Relaxed structures: I-4 Ni3P(110) on F-43m AgI(100)

3 cells of Ni3P(110) on 4 of AgI(100), with [1-13] along [01-1]; the film is strained by +4.1% and +0.6% in the plane and −1.8% along its normal. The learned potential PET-MAD placed the film on the substrate, for up to three pairs of terminations. DFT then relaxed up to 6 Å on each side of the interface, with the rest of the substrate held and the rest of the film rigid, and the same atoms of each slab alone.

The interface (24 Ag, 24 I, 72 Ni and 24 P atoms), relaxed in r2SCAN+rVV10:
144
Lattice="0 9.2098 0 -9.2098 0 0 0 0 43.2" pbc="T T F"
I -0.005 2.928 7.199
I -4.61 7.533 7.199
I -4.616 2.31 7.369
I -0.011 6.915 7.369
Ag -0.034 0.338 7.872
Ag -4.639 4.943 7.872
Ag -2.179 2.174 8.85
Ag -6.784 6.778 8.85
Ag -7.055 2.163 8.854
Ag -2.45 6.768 8.854
I -2.315 4.547 10.577
I -6.898 4.552 10.575
I -6.92 9.152 10.577
I -2.293 9.157 10.575
Ag -4.605 0 12.223
Ag 0 0 12.223
Ag -4.605 4.605 12.223
Ag 0 4.605 12.223
I -4.605 2.302 13.851
I 0 2.302 13.851
I -4.605 6.907 13.851
I 0 6.907 13.851
Ag -6.907 2.302 15.479
Ag -2.302 2.302 15.479
Ag -6.907 6.907 15.479
Ag -2.302 6.907 15.479
I -6.907 0 17.107
I -2.302 0 17.107
I -6.907 4.605 17.107
I -2.302 4.605 17.107
Ag -4.605 0 18.735
Ag 0 0 18.735
Ag -4.605 4.605 18.735
Ag 0 4.605 18.735
Ag -2.283 5.913 20.115
I -4.84 6.925 20.192
I -8.906 6.929 20.336
I -4.62 2.296 20.369
I -9.153 2.279 20.466
Ag -6.923 2.212 22.387
I -2.775 8.947 22.719
I -5.995 4.897 22.959
I -2.018 4.969 22.978
I -6.786 8.679 23.105
Ag -0.598 1.594 23.253
Ag -0.357 7.382 23.313
Ag -4.43 1.796 23.777
Ag -8.516 4.062 23.878
Ni -6.293 3.025 25.314
Ni -8.309 8.614 25.342
Ni -2.167 2.458 25.417
Ni -5.328 5.537 25.371
Ni -3.219 9.159 25.358
Ni -2.669 5.202 25.559
Ni -0.177 6.084 25.574
Ni -5.794 8.291 25.572
P -1.104 0.463 25.742
Ni -8.821 2.14 25.681
P -4.197 3.551 25.77
P -7.298 6.565 25.836
P -3.828 7.133 26.015
P -6.901 1.06 26.139
P -0.767 4.038 26.182
Ni -4.718 1.489 26.488
Ni -7.776 4.487 26.547
Ni -1.647 7.649 26.527
Ni -5.79 6.664 27.447
Ni -8.875 0.46 27.462
Ni -2.742 3.557 27.459
Ni -2.214 1.065 27.575
Ni -5.282 4.175 27.587
Ni -8.361 7.257 27.619
Ni -3.907 8.54 27.787
Ni -6.971 2.433 27.876
Ni -0.846 5.478 27.904
Ni -3.279 6.077 27.926
Ni -0.232 2.979 28.042
Ni -6.352 9.154 27.974
Ni -4.35 1.881 28.852
Ni -7.418 4.956 28.882
Ni -1.286 8.014 28.885
P -0.773 1.007 29.198
P -3.837 4.086 29.198
P -6.896 7.159 29.199
P -6.316 1.355 29.703
P -0.185 4.43 29.728
P -3.273 7.495 29.662
Ni -2.036 2.813 29.784
Ni -5.066 5.895 29.763
Ni -8.148 8.961 29.776
Ni -2.782 0.425 30.107
Ni -8.26 2.434 30.127
Ni -5.837 3.51 30.111
Ni -2.169 5.521 30.109
Ni -8.916 6.581 30.116
Ni -5.21 8.577 30.102
Ni -0.595 0.919 31.39
Ni -3.665 3.989 31.39
Ni -6.735 7.059 31.39
Ni -4.767 1.545 31.468
Ni -7.837 4.615 31.468
Ni -1.697 7.685 31.468
Ni -7.141 0.748 31.756
P -2.607 2.017 31.822
Ni -1.001 3.818 31.756
P -5.677 5.087 31.822
Ni -4.071 6.888 31.756
P -8.747 8.157 31.822
P -8.415 2.597 32.325
P -2.275 5.667 32.325
P -5.345 8.737 32.325
Ni -3.139 0.043 32.659
Ni -6.209 3.113 32.659
Ni -0.069 6.183 32.659
Ni -1.214 2.042 33.557
Ni -4.284 5.112 33.557
Ni -7.354 8.182 33.557
Ni -3.655 2.628 33.694
Ni -6.725 5.698 33.694
Ni -0.585 8.768 33.694
Ni -5.421 0.907 33.958
Ni -7.884 1.48 34.012
Ni -8.491 3.977 33.958
Ni -1.744 4.55 34.012
Ni -2.351 7.047 33.958
Ni -4.814 7.62 34.012
Ni -2.848 0.17 35.042
Ni -5.917 3.24 35.042
Ni -8.987 6.31 35.042
P -2.322 2.288 35.53
P -5.392 5.357 35.53
P -8.462 8.427 35.53
Ni -0.364 1.179 35.783
Ni -3.434 4.248 35.783
Ni -6.504 7.318 35.783
P -7.948 2.736 35.868
P -1.808 5.806 35.868
P -4.878 8.876 35.868
Ni -6.878 0.684 36.013
Ni -4.382 1.778 36.005
Ni -0.739 3.754 36.013
Ni -7.452 4.848 36.005
Ni -3.808 6.823 36.013
Ni -1.312 7.918 36.005

The strained slab of I-4 Ni3P(110) alone (72 Ni and 24 P atoms), relaxed in r2SCAN+rVV10:
96
Lattice="0 9.2098 0 -9.2098 0 0 0 0 24" pbc="T T F"
Ni -3.03 0.084 6.754
Ni -1.928 2.587 6.769
Ni -6.1 3.154 6.754
Ni -4.998 5.658 6.769
Ni -9.169 6.223 6.754
Ni -8.068 8.727 6.769
P -0.915 0.572 6.884
P -3.985 3.642 6.884
P -7.055 6.712 6.884
Ni -8.566 2.179 6.981
Ni -2.426 5.249 6.981
Ni -5.496 8.319 6.981
P -6.583 1.089 7.196
P -0.443 4.159 7.196
P -3.513 7.229 7.196
Ni -4.478 1.616 7.707
Ni -7.549 4.686 7.708
Ni -1.408 7.756 7.708
Ni -8.882 0.513 8.76
Ni -2.149 1.124 8.809
Ni -2.742 3.583 8.76
Ni -5.219 4.194 8.809
Ni -5.812 6.653 8.76
Ni -8.289 7.264 8.809
Ni -6.952 2.43 9.048
Ni -0.812 5.5 9.048
Ni -3.882 8.57 9.048
Ni -0.243 3.047 9.162
Ni -3.313 6.117 9.162
Ni -6.384 9.187 9.162
Ni -4.38 1.838 10.099
Ni -7.45 4.908 10.099
Ni -1.31 7.978 10.099
P -0.796 0.958 10.459
P -3.866 4.028 10.459
P -6.936 7.098 10.459
P -6.362 1.34 10.907
P -0.222 4.41 10.907
P -3.292 7.48 10.907
Ni -1.997 2.782 11.01
Ni -5.066 5.852 11.01
Ni -8.136 8.922 11.01
Ni -2.8 0.409 11.342
Ni -8.314 2.42 11.317
Ni -5.87 3.479 11.342
Ni -2.174 5.49 11.317
Ni -8.94 6.549 11.342
Ni -5.244 8.56 11.317
Ni -0.609 0.899 12.619
Ni -3.679 3.969 12.619
Ni -6.749 7.039 12.619
Ni -4.781 1.526 12.696
Ni -7.851 4.596 12.696
Ni -1.711 7.665 12.696
Ni -7.155 0.729 12.984
Ni -1.015 3.799 12.984
Ni -4.085 6.869 12.984
P -2.621 1.998 13.051
P -5.691 5.067 13.051
P -8.761 8.137 13.051
P -8.429 2.578 13.553
P -2.289 5.648 13.553
P -5.359 8.718 13.553
Ni -3.153 0.023 13.887
Ni -6.223 3.093 13.887
Ni -0.083 6.163 13.887
Ni -1.228 2.023 14.785
Ni -4.298 5.093 14.785
Ni -7.368 8.162 14.785
Ni -3.669 2.608 14.922
Ni -6.739 5.678 14.922
Ni -0.599 8.748 14.922
Ni -5.435 0.887 15.187
Ni -7.898 1.46 15.24
Ni -8.505 3.957 15.187
Ni -1.758 4.53 15.24
Ni -2.365 7.027 15.187
Ni -4.828 7.6 15.24
Ni -2.861 0.15 16.27
Ni -5.931 3.22 16.27
Ni -9.001 6.29 16.27
P -2.337 2.268 16.759
P -5.406 5.338 16.759
P -8.476 8.408 16.759
Ni -0.378 1.159 17.012
Ni -3.448 4.229 17.012
Ni -6.518 7.299 17.012
P -7.962 2.716 17.097
P -1.823 5.786 17.097
P -4.893 8.856 17.097
Ni -6.892 0.664 17.241
Ni -4.396 1.758 17.234
Ni -0.753 3.734 17.241
Ni -7.466 4.828 17.234
Ni -3.822 6.804 17.241
Ni -1.326 7.898 17.234

The interface (24 Ag, 24 I, 72 Ni and 24 P atoms), relaxed in r2SCAN+rVV10:
144
Lattice="0 9.2098 0 -9.2098 0 0 0 0 44.8" pbc="T T F"
I -4.606 2.317 6.763
I -0.002 6.922 6.763
Ag -6.093 2.304 9.011
Ag -3.118 2.318 9.012
Ag -7.723 6.923 9.012
Ag -1.488 6.909 9.011
I -6.908 0.013 10.428
I -2.306 0.01 10.413
I -6.911 4.615 10.413
I -2.303 4.618 10.428
Ag -0.009 0.016 12.095
Ag -9.203 4.588 12.096
Ag -4.614 4.621 12.095
Ag -4.598 9.193 12.096
I -4.605 2.302 13.719
I 0 2.302 13.719
I -4.605 6.907 13.719
I 0 6.907 13.719
Ag -6.907 2.302 15.347
Ag -2.302 2.302 15.347
Ag -6.907 6.907 15.347
Ag -2.302 6.907 15.347
I -6.907 0 16.975
I -2.302 0 16.975
I -6.907 4.605 16.975
I -2.302 4.605 16.975
Ag -4.605 0 18.603
Ag 0 0 18.603
Ag -4.605 4.605 18.603
Ag 0 4.605 18.603
I -4.605 2.302 20.232
I 0 2.302 20.232
I -4.605 6.907 20.232
I 0 6.907 20.232
Ag -2.3 1.525 21.742
Ag -2.33 6.265 21.767
Ag -7.011 2.666 22.003
Ag -6.917 7.179 22.023
I -5.859 0.391 23.156
I -2.788 3.943 23.367
I -1.906 8.502 23.515
I -7.877 4.892 23.604
Ag -3.816 0.607 25.272
Ag -0.575 6.593 25.292
I -5.233 6.865 25.389
I -8.603 1.128 25.477
Ag -0.843 3.731 25.486
Ag -3.989 3.771 25.896
Ni -7.967 4.599 27.417
Ni -4.83 1.557 27.476
Ni -2.336 2.589 27.54
Ni -5.391 5.645 27.51
Ni -1.759 7.661 27.47
Ni -8.483 8.771 27.459
Ni -4.487 8.137 27.575
P -2.818 0.476 27.703
Ni -7.592 2.015 27.661
P -5.955 3.538 27.72
Ni -1.444 5.118 27.689
P -8.964 6.637 27.731
P -6.409 0.087 28.12
P -0.32 3.193 28.171
P -3.329 6.227 28.165
Ni -6.945 7.143 28.546
Ni -0.812 0.984 28.597
Ni -3.889 4.053 28.587
Ni -5.941 2.134 29.491
Ni -8.96 5.215 29.501
Ni -2.868 8.27 29.473
Ni -3.435 1.583 29.61
Ni -6.505 4.663 29.584
Ni -0.348 7.743 29.608
Ni -7.813 0.225 29.884
Ni -1.705 3.299 29.919
Ni -4.753 6.357 29.901
Ni -8.425 2.689 30.022
Ni -2.261 5.764 30.046
Ni -5.336 8.825 29.992
Ni -1.141 0.672 30.929
Ni -4.216 3.742 30.926
Ni -7.27 6.823 30.906
P -3.343 0.163 31.227
P -6.415 3.243 31.23
P -0.268 6.313 31.232
P -0.621 2.651 31.744
P -3.693 5.725 31.744
P -6.755 8.799 31.725
Ni -5.154 1.401 31.799
Ni -8.217 4.482 31.804
Ni -2.079 7.564 31.802
Ni -7.832 1.542 32.144
Ni -2.774 2.167 32.148
Ni -5.84 5.242 32.144
Ni -4.768 7.687 32.141
Ni -8.9 8.308 32.149
Ni -1.696 4.604 32.154
Ni -6.316 3.062 33.424
Ni -0.176 6.132 33.424
Ni -3.246 9.202 33.424
Ni -0.802 1.095 33.501
Ni -3.872 4.164 33.501
Ni -6.942 7.234 33.501
Ni -6.145 0.398 33.789
Ni -0.005 3.468 33.789
Ni -3.075 6.538 33.789
P -4.344 2.004 33.856
P -7.414 5.074 33.856
P -1.274 8.144 33.856
P -7.994 1.673 34.358
P -1.854 4.743 34.358
P -4.924 7.813 34.358
Ni -2.37 2.536 34.693
Ni -5.44 5.606 34.693
Ni -8.509 8.676 34.693
Ni -4.369 0.612 35.59
Ni -7.439 3.682 35.59
Ni -1.299 6.752 35.59
Ni -4.955 3.052 35.728
Ni -8.025 6.122 35.728
Ni -1.885 9.192 35.728
Ni -6.877 1.142 36.045
Ni -0.164 1.749 35.992
Ni -0.737 4.212 36.045
Ni -3.234 4.819 35.992
Ni -3.807 7.282 36.045
Ni -6.303 7.889 35.992
Ni -2.497 2.245 37.076
Ni -5.567 5.315 37.076
Ni -8.637 8.385 37.076
P -4.615 1.72 37.564
P -7.684 4.79 37.564
P -1.545 7.86 37.564
Ni -6.575 2.832 37.817
Ni -0.435 5.902 37.817
Ni -3.506 8.972 37.817
P -8.133 1.206 37.902
P -1.993 4.276 37.902
P -5.063 7.346 37.902
Ni -6.08 0.136 38.047
Ni -1.035 0.71 38.039
Ni -9.15 3.206 38.047
Ni -4.105 3.78 38.039
Ni -3.01 6.276 38.047
Ni -7.175 6.85 38.039
